Relaxed point defects in MgHf2O5 (Cmcm)

Each is one defect in a periodic cell, named by the atoms that it adds and removes. Nearby atoms may have rearranged, and its site needn't be the most stable one. Unless it was free, the lattice is the bulk crystal's, which may come from another functional.

Hf in place of one O atom (Hf21Mg10O49, charge -2), loosely relaxed in r2SCAN:
80
Lattice="0 -10.2975 0 0 0 10.4069 -9.8813 -5.1487 0" pbc="T T T"
O -5.94 -12.34 0.733
Hf -3.912 -11.781 0.721
Hf -7.902 -11.678 0.68
O -3.94 -7.192 0.727
Hf -5.968 -6.631 0.719
Hf -1.977 -6.526 0.682
Hf 0 -1.282 0.836
O -7.917 -7.003 0.862
O -1.964 -1.853 0.862
O -7.969 -9.775 1.091
O -1.913 -4.625 1.093
O -3.972 -9.847 1.217
O 0 -9.618 1.224
O -5.903 -4.699 1.218
O -7.958 -12.588 2.598
Mg -7.923 -8.425 2.618
Mg -3.946 -8.424 2.614
O -5.884 -7.562 2.637
O -1.925 -7.437 2.598
Mg -5.935 -3.275 2.614
Mg -1.959 -3.274 2.619
O -3.995 -2.414 2.637
O 0 -2.367 2.642
Mg 0.001 -8.311 2.672
O -3.939 -9.852 4.036
O -0.002 -9.761 4.027
O -5.942 -4.703 4.036
O -7.887 -9.801 4.136
O -1.995 -4.654 4.136
O -9.88 -12.315 4.516
O -5.942 -12.338 4.547
Hf -3.914 -11.781 4.524
Hf -7.899 -11.705 4.515
O -7.906 -7.079 4.494
Hf -5.964 -6.633 4.523
Hf -1.98 -6.558 4.516
O -1.975 -1.932 4.494
Hf 0.001 -1.405 4.478
O -3.938 -7.19 4.55
O 0 -3.06 5.746
Hf -4.037 -8.954 5.904
Hf -0.001 -8.889 5.893
O -5.995 -8.381 5.941
O -2.016 -8.403 5.95
Hf -5.846 -3.806 5.903
O -3.888 -3.234 5.94
O -7.865 -13.553 5.952
Hf -8.058 -8.921 6.18
Hf -1.825 -3.771 6.176
O -8.227 -10.981 6.447
O -4.093 -10.853 6.39
O -1.649 -5.832 6.447
O -5.79 -5.704 6.391
O -9.879 -5.618 6.376
O -5.863 -13.194 7.82
Mg -7.732 -12.517 7.808
O -4.015 -8.047 7.819
O -0.001 -7.919 7.808
O -7.867 -7.592 7.826
Mg -2.148 -7.367 7.808
O -2.015 -2.444 7.825
Mg -3.955 -12.208 7.853
Mg -5.927 -7.061 7.854
Mg -9.88 -6.891 7.875
Hf 0 -5.561 7.978
O -8.013 -10.999 9.149
O -1.868 -5.847 9.149
O -4.08 -10.831 9.274
O -5.807 -5.681 9.273
O -0.001 -0.375 9.289
Hf -8.19 -8.901 9.494
Hf -1.694 -3.748 9.493
O -7.863 -13.53 9.706
O -2.019 -8.378 9.703
O -5.994 -8.339 9.729
O -3.887 -3.195 9.734
Hf -4.045 -8.93 9.775
Hf -0.001 -8.811 9.753
Hf -5.836 -3.781 9.773
O 0 -2.758 9.861

Hf in place of one O atom (Hf21Mg10O49, charge -4), loosely relaxed in r2SCAN:
80
Lattice="0 -10.2975 0 0 0 10.4069 -9.8813 -5.1487 0" pbc="T T T"
Hf -8.163 -11.656 0.605
Hf -1.719 -6.502 0.606
O -5.957 -12.332 0.723
Hf -3.957 -11.769 0.714
O -3.918 -7.188 0.719
Hf -5.923 -6.619 0.715
O -1.98 -1.861 0.848
Hf 0.001 -1.305 0.79
O -7.898 -7.003 0.862
O -7.999 -9.76 1.114
O -1.883 -4.611 1.117
O -3.988 -9.84 1.228
O -0.01 -9.681 1.235
O -5.882 -4.691 1.229
O -7.886 -12.613 2.631
Mg -7.924 -8.427 2.618
Mg -3.902 -8.381 2.586
Mg -0.002 -8.28 2.621
O -1.997 -7.459 2.634
Mg -1.959 -3.279 2.62
Mg -5.976 -3.231 2.586
O -4.003 -2.402 2.649
O -0.003 -2.377 2.632
O -5.871 -7.551 2.65
O -3.946 -9.847 4.036
O -0.002 -9.768 4.007
O -5.932 -4.698 4.036
O -7.893 -9.809 4.155
O -1.989 -4.66 4.157
Hf -3.906 -11.781 4.526
Hf -7.898 -11.725 4.498
O 0 -7.181 4.514
O -7.911 -7.071 4.473
Hf -9.88 -6.552 4.46
Hf -5.973 -6.632 4.525
Hf -1.981 -6.575 4.501
O -1.968 -1.922 4.476
O -5.925 -12.323 4.597
O -3.955 -7.174 4.602
O 0 -3.086 5.74
O -7.854 -13.575 5.936
Hf -4.051 -8.953 5.905
Hf 0 -8.898 5.89
O -6.015 -8.402 5.929
O -2.027 -8.425 5.938
Hf -5.832 -3.805 5.904
O -3.867 -3.254 5.932
Hf -8.083 -8.968 6.22
Hf -1.8 -3.818 6.22
O -4.075 -10.857 6.398
O -5.81 -5.709 6.398
O -9.879 -5.64 6.364
O -8.23 -11.009 6.459
O -1.652 -5.859 6.463
O -9.879 -13.105 7.747
O -5.848 -13.201 7.812
Mg -7.705 -12.492 7.803
O -4.036 -8.052 7.812
O -7.862 -7.628 7.821
Mg -2.18 -7.34 7.804
O -2.02 -2.474 7.821
Mg -3.948 -12.204 7.874
Mg -5.937 -7.055 7.876
Mg -9.877 -6.893 7.902
Hf 0 -5.663 8.14
O -7.751 -10.935 9.09
O -2.126 -5.78 9.092
O -4.035 -10.803 9.278
O -5.851 -5.653 9.279
O -9.874 -5.501 9.275
Hf -8.156 -8.932 9.534
Hf -1.729 -3.773 9.534
O -7.869 -13.523 9.69
O -2.013 -8.37 9.678
O -5.979 -8.313 9.731
O -3.902 -3.171 9.729
Hf -4.021 -8.887 9.805
Hf -0.002 -8.752 9.788
O -9.879 -7.91 9.797
Hf -5.862 -3.738 9.804

Hf in place of one O atom (Hf21Mg10O49, charge +3, atomic moments summing to 0.6 μB), loosely relaxed in r2SCAN:
80
Lattice="0 -10.2975 0 0 0 10.4069 -9.8813 -5.1487 0" pbc="T T T"
Hf -7.874 -11.791 0.623
Hf -2.001 -6.641 0.642
O -9.879 -12.261 0.662
O -5.915 -12.281 0.678
Hf -3.958 -11.681 0.688
O -3.966 -7.118 0.673
Hf -9.88 -6.51 0.706
Hf -5.921 -6.532 0.693
O -1.961 -2.018 0.742
O -7.923 -7.171 0.759
O -9.866 -14.889 1.134
O -8.278 -9.834 1.247
O -3.974 -9.774 1.161
O -5.92 -4.624 1.163
O -1.584 -4.673 1.257
O -7.928 -12.537 2.593
Hf -9.872 -9.981 2.59
Mg -3.961 -8.388 2.593
Mg -0.006 -8.405 2.594
Mg -7.746 -8.198 2.593
O -5.885 -7.477 2.593
O -1.993 -7.459 2.593
Mg -5.909 -3.232 2.593
Mg -2.121 -3.025 2.593
O -3.986 -2.321 2.593
O -8.281 -9.833 3.937
O -1.582 -4.672 3.927
O -3.974 -9.773 4.025
O -5.92 -4.624 4.023
O -9.864 -14.89 4.053
O -7.923 -7.171 4.426
O -1.961 -2.016 4.444
O -9.88 -12.264 4.525
O -5.916 -12.28 4.507
Hf -3.96 -11.68 4.498
O -3.965 -7.118 4.513
Hf -2 -6.639 4.543
Hf -9.88 -6.51 4.48
Hf -5.921 -6.532 4.493
Hf -7.875 -11.79 4.563
O -5.96 -8.309 5.834
O -3.923 -3.165 5.835
O -7.893 -13.434 5.907
Hf -3.984 -8.887 5.911
Hf -0.004 -8.872 5.937
Hf -7.928 -8.839 5.92
O -1.99 -8.287 5.886
O -9.88 -8.24 5.938
Hf -5.898 -3.743 5.913
Hf -1.953 -3.69 5.919
O -7.816 -10.754 6.339
O -2.063 -5.608 6.326
O -3.937 -10.8 6.371
O -5.947 -5.655 6.369
O -0.012 -0.489 6.368
O -5.887 -13.1 7.796
Mg -7.853 -12.162 7.796
Mg -3.963 -12.182 7.796
O -7.891 -7.974 7.796
O -3.989 -7.949 7.796
O -0.008 -7.892 7.797
Mg -5.918 -7.034 7.796
Mg -2.03 -7.002 7.796
O -1.988 -2.829 7.796
Mg -0.002 -1.883 7.797
O -3.935 -10.801 9.223
O -5.947 -5.655 9.224
O -0.01 -0.49 9.226
O -7.815 -10.754 9.253
O -2.065 -5.608 9.266
O -7.893 -13.435 9.686
Hf -3.984 -8.888 9.682
Hf -0.004 -8.872 9.656
Hf -7.927 -8.839 9.672
O -1.99 -8.288 9.707
O -9.88 -8.241 9.654
Hf -5.898 -3.744 9.679
Hf -1.954 -3.69 9.672
O -5.96 -8.309 9.759
O -3.923 -3.165 9.756

Hf in place of one O atom (Hf21Mg10O49, charge +1, atomic moments summing to 0.6 μB), loosely relaxed in r2SCAN:
80
Lattice="0 -10.2975 0 0 0 10.4069 -9.8813 -5.1487 0" pbc="T T T"
O -5.953 -12.275 0.595
O -9.876 -12.334 0.737
Hf -3.974 -11.759 0.72
Hf -7.88 -11.695 0.656
O -7.858 -7.167 0.672
O -3.961 -7.161 0.703
Hf -1.983 -6.608 0.688
Hf -5.953 -6.533 0.671
Hf -9.834 -6.544 0.951
O -7.758 -9.81 1.138
O -2.012 -4.682 1.144
O -5.94 -4.624 1.137
O -1.994 -1.777 1.081
O -3.688 -9.787 1.243
Hf -1.893 -10.149 2.535
Mg -9.682 -13.422 2.587
O -7.847 -12.589 2.599
Mg -7.815 -8.456 2.573
Mg -4.077 -8.248 2.591
O -9.752 -7.908 2.586
O -1.995 -7.709 2.584
O -5.918 -7.462 2.589
Mg -5.997 -3.275 2.582
Mg -1.886 -3.314 2.588
O -4.17 -2.388 2.588
O -3.704 -9.787 3.923
O -7.739 -9.784 4.036
O -0.454 -9.65 4.011
O -2.038 -4.676 4.033
O -5.979 -4.619 4.034
O -1.983 -1.754 4.069
Hf -9.826 -6.542 4.213
Hf -3.977 -11.745 4.445
O -9.867 -12.265 4.457
Hf -7.884 -11.668 4.528
O -3.949 -7.16 4.47
O -7.863 -7.112 4.497
Hf -1.964 -6.595 4.505
Hf -5.937 -6.527 4.501
O -5.95 -12.26 4.593
O -0.047 -3.145 5.675
O -3.887 -3.125 5.813
O -7.919 -13.466 5.898
Hf -3.956 -8.867 5.904
Hf -0.014 -8.901 5.925
Hf -7.949 -8.837 5.877
O -5.926 -8.296 5.902
O -1.99 -8.254 5.928
Hf -1.939 -3.791 5.906
Hf -5.914 -3.71 5.909
O -3.953 -10.785 6.32
O -9.821 -5.667 6.272
O -8.016 -10.762 6.383
O -1.932 -5.669 6.385
O -5.857 -5.63 6.377
O -5.88 -13.082 7.787
Mg -7.95 -12.187 7.794
Mg -3.93 -12.16 7.789
O -3.94 -7.995 7.793
O -0.031 -8.02 7.815
O -7.974 -7.933 7.786
Mg -5.941 -7.054 7.787
Mg -1.964 -7.1 7.797
Mg -9.868 -6.94 7.833
O -1.934 -2.824 7.785
O -8.01 -10.785 9.21
O -1.952 -5.681 9.21
O -5.889 -5.64 9.199
O -3.977 -10.789 9.258
O -9.853 -5.655 9.401
O -7.914 -13.47 9.683
Hf -7.944 -8.855 9.697
Hf -3.96 -8.874 9.675
Hf -0.017 -8.89 9.732
O -5.923 -8.309 9.672
O -1.988 -8.264 9.679
Hf -1.942 -3.799 9.673
Hf -5.92 -3.722 9.669
O -0.042 -3.17 9.817
O -3.892 -3.13 9.75

Hf in place of one O atom (Hf21Mg10O49, charge +5, atomic moments summing to 0.4 μB), loosely relaxed in r2SCAN:
80
Lattice="0 -10.2975 0 0 0 10.4069 -9.8813 -5.1487 0" pbc="T T T"
O -9.878 -12.136 0.465
Hf -9.879 -6.431 0.541
Hf -7.846 -11.728 0.563
Hf -2.031 -6.582 0.564
Hf -3.941 -11.706 0.728
Hf -5.935 -6.556 0.728
O -5.931 -12.304 0.838
O -3.946 -7.155 0.84
O -7.971 -7.145 0.778
O -1.906 -1.996 0.778
O -9.878 -14.851 1.114
O -8.384 -9.802 1.239
O -3.958 -9.799 1.181
O -1.495 -4.654 1.24
O -5.926 -4.649 1.181
Mg -9.877 -13.611 2.6
O -8.401 -12.143 2.599
Hf -9.879 -10.504 2.6
Mg -4.197 -8.469 2.6
Mg -7.82 -8.302 2.599
O -5.991 -7.542 2.599
O -1.475 -6.996 2.6
Mg -5.684 -3.319 2.599
Mg -2.058 -3.155 2.599
O -3.887 -2.394 2.599
O -8.384 -9.802 3.96
O -3.957 -9.799 4.018
O -1.495 -4.654 3.959
O -5.926 -4.648 4.018
O -9.877 -14.851 4.085
O -5.931 -12.304 4.361
O -3.946 -7.154 4.359
O -7.971 -7.146 4.421
O -1.906 -1.997 4.421
Hf -3.941 -11.706 4.471
Hf -5.936 -6.556 4.47
Hf -7.846 -11.729 4.636
Hf -2.031 -6.582 4.635
O -9.879 -12.136 4.734
Hf -9.879 -6.431 4.658
O -5.957 -8.31 5.764
O -3.921 -3.163 5.764
O -7.861 -13.398 5.928
Hf -3.996 -8.917 5.905
Hf -7.927 -8.799 5.929
O -2.019 -8.254 5.92
Hf -5.883 -3.768 5.905
Hf -1.952 -3.653 5.928
Hf 0.001 -8.757 5.979
O -9.88 -8.176 6.019
O -3.957 -10.823 6.35
O -5.92 -5.673 6.35
O -7.717 -10.706 6.36
O -2.16 -5.56 6.36
O 0.001 -0.405 6.432
O -5.839 -13.132 7.803
Mg -3.973 -12.164 7.803
Mg -7.755 -12.133 7.803
O -4.036 -7.984 7.803
O -7.84 -7.945 7.803
O -0.006 -7.814 7.803
Mg -5.904 -7.014 7.803
Mg -2.116 -6.987 7.803
O -2.036 -2.796 7.803
Mg -0.004 -1.862 7.803
O -7.717 -10.706 9.245
O -9.88 -5.554 9.174
O -2.16 -5.56 9.246
O -3.956 -10.823 9.256
O -5.92 -5.673 9.256
Hf 0.001 -8.756 9.627
O 0.001 -3.027 9.587
O -7.861 -13.398 9.678
Hf -3.997 -8.917 9.7
Hf -7.927 -8.799 9.677
O -2.019 -8.254 9.686
Hf -5.883 -3.767 9.701
Hf -1.952 -3.653 9.678
O -5.957 -8.31 9.841
O -3.921 -3.163 9.842

Hf in place of one O atom (Hf21Mg10O49, charge -1, atomic moments summing to 0.8 μB), loosely relaxed in r2SCAN:
80
Lattice="0 -10.2975 0 0 0 10.4069 -9.8813 -5.1487 0" pbc="T T T"
O -5.938 -12.339 0.72
Hf -3.918 -11.768 0.729
Hf -7.908 -11.7 0.706
O -3.942 -7.19 0.717
Hf -5.963 -6.618 0.727
Hf -1.971 -6.551 0.706
O -7.912 -7.059 0.795
O -1.968 -1.91 0.796
Hf 0 -1.336 0.808
O -7.973 -9.794 1.094
O -1.906 -4.646 1.095
O -3.952 -9.841 1.218
O -0.001 -9.675 1.221
O -5.925 -4.693 1.219
O -7.953 -12.592 2.603
Mg -7.919 -8.441 2.618
Mg -3.954 -8.423 2.621
O -5.896 -7.551 2.633
O -1.929 -7.443 2.603
Mg -5.927 -3.274 2.62
Mg -1.962 -3.293 2.618
O -3.984 -2.403 2.633
O 0.001 -2.365 2.639
Mg 0 -8.338 2.661
O -3.924 -9.844 4.039
O -0.001 -9.765 4.037
O -5.958 -4.695 4.038
O -7.874 -9.8 4.142
O -2.007 -4.652 4.142
O -5.942 -12.331 4.541
Hf -3.919 -11.772 4.525
Hf -7.902 -11.708 4.514
O -3.938 -7.183 4.544
O 0.001 -7.167 4.513
O -7.906 -7.098 4.528
Hf -9.88 -6.555 4.488
Hf -5.96 -6.622 4.525
Hf -1.977 -6.56 4.515
O -1.974 -1.95 4.527
O -0.001 -3.06 5.77
Hf -4.026 -8.942 5.903
Hf -0.001 -8.89 5.894
O -5.98 -8.367 5.94
Hf -5.857 -3.793 5.901
O -3.902 -3.22 5.94
O -7.872 -13.528 5.96
O -2.01 -8.379 5.96
Hf -8.03 -8.89 6.159
Hf -1.852 -3.742 6.157
O -4.103 -10.84 6.387
O -5.778 -5.69 6.387
O -9.88 -5.617 6.385
O -8.234 -10.952 6.45
O -1.645 -5.804 6.451
O -5.875 -13.177 7.83
O -9.88 -13.036 7.821
Mg -7.743 -12.499 7.818
Mg -3.979 -12.185 7.841
O -4.005 -8.028 7.829
O -7.839 -7.578 7.827
Mg -2.138 -7.351 7.818
Mg -5.904 -7.037 7.842
O -2.044 -2.431 7.827
Hf -9.88 -10.682 7.907
Mg -9.88 -6.929 7.864
O -8.088 -10.965 9.173
O -1.791 -5.815 9.172
O -4.087 -10.828 9.279
O -5.799 -5.678 9.278
O -9.879 -5.57 9.292
Hf -8.083 -8.878 9.507
Hf -1.801 -3.729 9.505
O -7.874 -13.515 9.71
O -5.993 -8.353 9.723
O -2.007 -8.365 9.708
O -3.888 -3.206 9.727
Hf -4.032 -8.928 9.769
Hf 0 -8.847 9.756
Hf -5.85 -3.779 9.768
O -0.002 -2.888 9.854

Hf in place of one O atom (Hf21Mg10O49, charge -3, atomic moments summing to 0.7 μB), loosely relaxed in r2SCAN:
80
Lattice="0 -10.2975 0 0 0 10.4069 -9.8813 -5.1487 0" pbc="T T T"
Hf -8.113 -11.689 0.641
Hf -1.767 -6.538 0.64
O -5.963 -12.331 0.717
Hf -3.959 -11.764 0.724
O -3.913 -7.185 0.714
Hf -5.92 -6.615 0.725
O -7.896 -7.062 0.795
O -1.984 -1.919 0.782
Hf 0 -1.351 0.752
O -8.057 -9.787 1.112
O -1.822 -4.638 1.112
O -3.966 -9.838 1.226
O -0.007 -9.732 1.236
O -5.905 -4.69 1.228
O -7.876 -12.609 2.636
Mg -7.938 -8.44 2.623
Mg -3.908 -8.387 2.599
Mg 0 -8.311 2.617
O -5.884 -7.552 2.64
O -2.005 -7.455 2.636
Mg -1.943 -3.293 2.622
Mg -5.969 -3.238 2.599
O -3.99 -2.401 2.639
O -0.004 -2.367 2.623
O -3.937 -9.843 4.035
O -0.003 -9.76 4.021
O -5.941 -4.695 4.034
O -7.893 -9.807 4.161
O -1.988 -4.658 4.16
Hf -3.905 -11.776 4.528
Hf -7.902 -11.723 4.51
O 0.001 -7.176 4.51
O -7.914 -7.082 4.486
Hf -5.973 -6.628 4.526
Hf -1.978 -6.574 4.511
O -1.966 -1.936 4.495
Hf 0.001 -1.396 4.465
O -5.924 -12.319 4.591
O -3.956 -7.172 4.594
O -9.88 -8.216 5.762
O -7.857 -13.553 5.942
Hf -4.045 -8.946 5.9
Hf 0 -8.89 5.901
O -6.009 -8.393 5.927
O -2.024 -8.403 5.946
Hf -5.837 -3.798 5.898
O -3.875 -3.244 5.929
Hf -8.073 -8.948 6.21
Hf -1.81 -3.797 6.206
O -4.083 -10.848 6.392
O -5.804 -5.7 6.391
O -9.878 -5.631 6.373
O -8.244 -10.985 6.472
O -1.642 -5.835 6.473
O -5.853 -13.194 7.819
O -9.876 -13.058 7.762
Mg -7.707 -12.472 7.804
O -4.032 -8.042 7.819
O -7.833 -7.615 7.825
Mg -2.18 -7.318 7.804
O -2.051 -2.463 7.823
Mg -3.971 -12.186 7.857
Mg -5.915 -7.037 7.857
Mg -9.878 -6.916 7.892
Hf 0 -5.62 8.133
O -7.749 -10.903 9.11
O -2.124 -5.747 9.109
O -4.045 -10.808 9.281
O -5.841 -5.66 9.281
O -9.88 -5.524 9.278
Hf -8.054 -8.908 9.538
Hf -1.829 -3.749 9.537
O -7.876 -13.506 9.692
O -2.005 -8.354 9.681
O -5.972 -8.33 9.736
O -3.91 -3.182 9.734
Hf -4.008 -8.896 9.791
Hf -0.001 -8.764 9.801
O -9.88 -8.015 9.764
Hf -5.874 -3.748 9.791

Hf in place of one Mg atom (Hf21Mg9O50, charge +1, atomic moments summing to 0.8 μB), loosely relaxed in r2SCAN:
80
Lattice="0 -10.2975 0 0 0 10.4069 -9.8813 -5.1487 0" pbc="T T T"
O -9.88 -12.281 0.678
O -5.921 -12.3 0.701
Hf -7.875 -11.696 0.662
Hf -3.946 -11.71 0.703
O -3.957 -7.15 0.696
O -7.902 -7.148 0.682
Hf -9.879 -6.608 0.692
Hf -5.93 -6.561 0.703
Hf -2.003 -6.547 0.659
O -1.976 -1.999 0.688
O -7.907 -9.796 1.166
O -3.938 -9.795 1.175
O -0.001 -9.804 1.196
O -5.941 -4.646 1.176
O -1.972 -4.647 1.164
O -7.909 -12.586 2.601
Mg -7.889 -8.403 2.601
Mg -4.005 -8.398 2.6
Hf 0 -8.304 2.6
O -9.877 -7.48 2.6
O -5.938 -7.493 2.6
O -1.972 -7.434 2.598
Mg -1.989 -3.253 2.599
Mg -5.872 -3.247 2.599
O -3.939 -2.344 2.6
O -9.876 -14.952 4.004
O -7.906 -9.796 4.035
O -3.937 -9.796 4.024
O -5.942 -4.645 4.024
O -1.971 -4.647 4.033
O -9.879 -12.281 4.522
O -5.92 -12.3 4.5
Hf -7.874 -11.697 4.539
Hf -3.945 -11.711 4.496
O -3.957 -7.151 4.5
O -7.901 -7.149 4.517
Hf -9.877 -6.607 4.508
Hf -5.929 -6.56 4.496
Hf -2.002 -6.547 4.539
O -1.974 -2 4.512
O -7.911 -13.457 5.905
Hf -7.895 -8.878 5.917
Hf -3.957 -8.894 5.911
O -9.88 -8.302 5.889
O -5.925 -8.305 5.896
O -1.969 -8.31 5.903
Hf -5.923 -3.745 5.911
Hf -1.985 -3.73 5.916
O -3.954 -3.156 5.901
Hf 0.001 -8.889 5.952
O -7.874 -10.793 6.395
O -3.959 -10.804 6.377
O -5.917 -5.655 6.376
O -9.88 -5.65 6.37
O -2.004 -5.645 6.394
O -5.931 -13.112 7.803
Mg -7.865 -12.207 7.803
Mg -3.962 -12.205 7.803
O -3.95 -7.963 7.803
O 0 -7.96 7.803
O -7.911 -7.95 7.804
Mg -5.917 -7.053 7.803
Mg -2.016 -7.057 7.802
O -1.966 -2.801 7.802
Mg 0.001 -1.912 7.804
O -7.877 -10.794 9.212
O -3.959 -10.805 9.229
O -5.92 -5.655 9.23
O -9.88 -5.649 9.237
O -2.005 -5.644 9.21
O -7.911 -13.456 9.702
Hf -7.896 -8.878 9.69
Hf -3.958 -8.894 9.695
Hf 0 -8.887 9.654
O -5.926 -8.307 9.71
O -1.969 -8.31 9.704
Hf -5.924 -3.744 9.695
Hf -1.986 -3.729 9.689
O -3.955 -3.155 9.706
O 0 -3.152 9.717

Hf in place of one Mg atom (Hf41Mg19O100, charge +2), relaxed in r2SCAN:
160
Lattice="-5.9288 5.1487 10.4069 -7.905 0 -10.4069 -3.9525 -10.2975 10.4069" pbc="T T T"
O -7.903 0.496 -6.411
O -9.88 -2.001 -5.898
Hf -7.904 -1.476 -5.894
Hf -9.892 -3.748 -4.496
O -7.905 -3.152 -4.524
O -9.87 1.99 -4.512
Hf -7.902 1.408 -4.421
O -9.885 -5.657 -4.03
O -7.903 -0.504 -4.041
O -3.954 -0.511 -4.024
O -9.876 -2.814 -2.604
O -5.932 -2.818 -2.604
Mg -7.897 -1.912 -2.595
O -11.853 2.331 -2.604
O -9.896 -5.654 -1.185
O -11.852 -0.512 -1.178
O -7.902 -0.502 -1.178
O -3.95 -0.511 -1.18
Hf -9.882 -3.714 -0.714
Hf -5.931 -3.743 -0.708
O -11.857 -3.157 -0.695
O -7.905 -3.155 -0.693
Hf -11.844 1.395 -0.712
Hf -7.9 1.401 -0.679
O -9.874 1.992 -0.693
O -5.922 1.992 -0.683
Hf -9.845 -6.532 0.647
O -11.859 -7.176 0.741
O -7.916 -7.144 0.726
O -9.882 -2.005 0.685
O -5.929 -1.999 0.689
O -1.974 -2.002 0.69
Hf -11.857 -1.415 0.71
Hf -7.902 -1.419 0.71
Hf -3.955 -1.425 0.705
O -11.856 3.146 0.693
Hf -13.833 3.672 0.688
Hf -9.88 3.73 0.714
O -11.858 -9.802 1.207
O -9.872 -4.651 1.173
O -5.925 -4.647 1.177
O -11.855 0.5 1.173
O -7.904 0.498 1.183
O -3.943 0.495 1.174
Hf -11.857 -8.353 2.602
Mg -7.837 -8.418 2.604
O -9.963 -7.546 2.602
Mg -1.993 -3.254 2.598
Mg -13.837 -3.241 2.6
Mg -9.878 -3.24 2.603
Mg -5.932 -3.242 2.599
O -11.859 -2.344 2.601
O -7.909 -2.338 2.6
O -3.951 -2.339 2.6
Mg -11.841 1.893 2.603
Mg -7.91 1.901 2.609
Mg -4.018 1.876 2.601
O -13.832 2.816 2.6
O -9.881 2.808 2.604
O -5.936 2.801 2.605
O -13.846 -4.653 4.031
O -9.874 -4.652 4.031
O -5.925 -4.645 4.023
O -11.858 0.499 4.03
O -7.904 0.502 4.029
O -3.94 0.498 4.028
O -11.856 -7.176 4.463
O -7.913 -7.145 4.477
Hf -5.919 -6.554 4.487
O -13.835 -2.005 4.518
O -9.883 -2.005 4.518
O -5.93 -1.997 4.51
Hf -11.858 -1.414 4.493
Hf -7.904 -1.411 4.495
Hf -3.957 -1.422 4.493
O -11.858 3.145 4.511
O -7.904 3.155 4.515
Hf -9.879 3.726 4.499
Hf -13.871 -6.535 4.558
Hf -9.842 -6.533 4.559
Hf -7.9 -8.906 5.913
O -9.887 -8.308 5.894
O -5.934 -8.307 5.888
Hf -13.835 -3.716 5.915
Hf -9.883 -3.714 5.919
Hf -5.933 -3.74 5.905
O -11.861 -3.158 5.899
O -7.907 -3.157 5.899
O -3.954 -3.158 5.895
Hf -11.846 1.397 5.919
Hf -7.901 1.402 5.912
Hf -3.955 1.393 5.914
O -9.878 1.987 5.897
O -5.919 1.992 5.886
O -13.821 -5.654 6.39
O -9.892 -5.654 6.39
O -5.944 -5.657 6.371
O -11.857 -0.513 6.381
O -7.904 -0.509 6.379
O -3.95 -0.51 6.38
O -11.852 -7.963 7.812
O -7.905 -7.968 7.806
O -3.958 -7.964 7.798
Mg -13.844 -7.062 7.828
Mg -9.865 -7.058 7.831
Mg -5.945 -7.058 7.78
O -13.843 -2.816 7.81
O -9.887 -2.816 7.807
O -5.928 -2.816 7.804
Mg -15.805 -1.909 7.784
Mg -11.86 -1.908 7.811
Mg -7.906 -1.909 7.802
Mg -3.952 -1.911 7.802
O -7.894 2.333 7.805
Mg -9.878 3.23 7.805
Mg -5.926 3.234 7.796
O -13.836 -5.655 9.233
O -9.869 -5.656 9.239
O -5.918 -5.655 9.22
O -11.874 -0.51 9.234
O -7.905 -0.512 9.227
O -5.926 4.645 9.242
Hf -3.954 -8.889 9.625
Hf -7.909 -8.907 9.699
O -5.922 -8.309 9.717
Hf -13.83 -3.751 9.701
Hf -9.883 -3.738 9.704
Hf -5.93 -3.715 9.69
O -15.821 -3.157 9.716
O -11.866 -3.159 9.722
O -7.908 -3.16 9.713
Hf -7.913 1.397 9.69
O -9.881 1.988 9.711
O -5.924 1.996 9.724
O -11.857 -7.14 11.106
O -7.896 -7.145 11.135
Hf -9.889 -6.554 11.122
Hf -5.967 -6.533 11.052
O -9.881 -1.993 11.096
O -5.928 -2.005 11.09
Hf -11.848 -1.407 11.116
Hf -7.905 -1.413 11.113
O -5.938 -4.653 11.579
O -13.849 -4.649 11.585
O -9.886 -4.644 11.587
O -7.899 0.501 11.578
O -5.847 -7.548 13.009
Mg -9.875 -3.24 13.004
O -11.851 -2.346 13.007
O -7.901 -2.34 13.006
O -13.844 -4.653 14.437
O -9.886 -4.651 14.426
O -7.901 0.503 14.434
O -7.894 -7.145 14.885
Hf -9.89 -6.565 14.902
O -9.881 -1.994 14.912
Hf -7.905 -1.411 14.894
Hf -9.883 -3.745 16.288
O -7.91 -3.157 16.304
O -9.868 -5.653 16.784
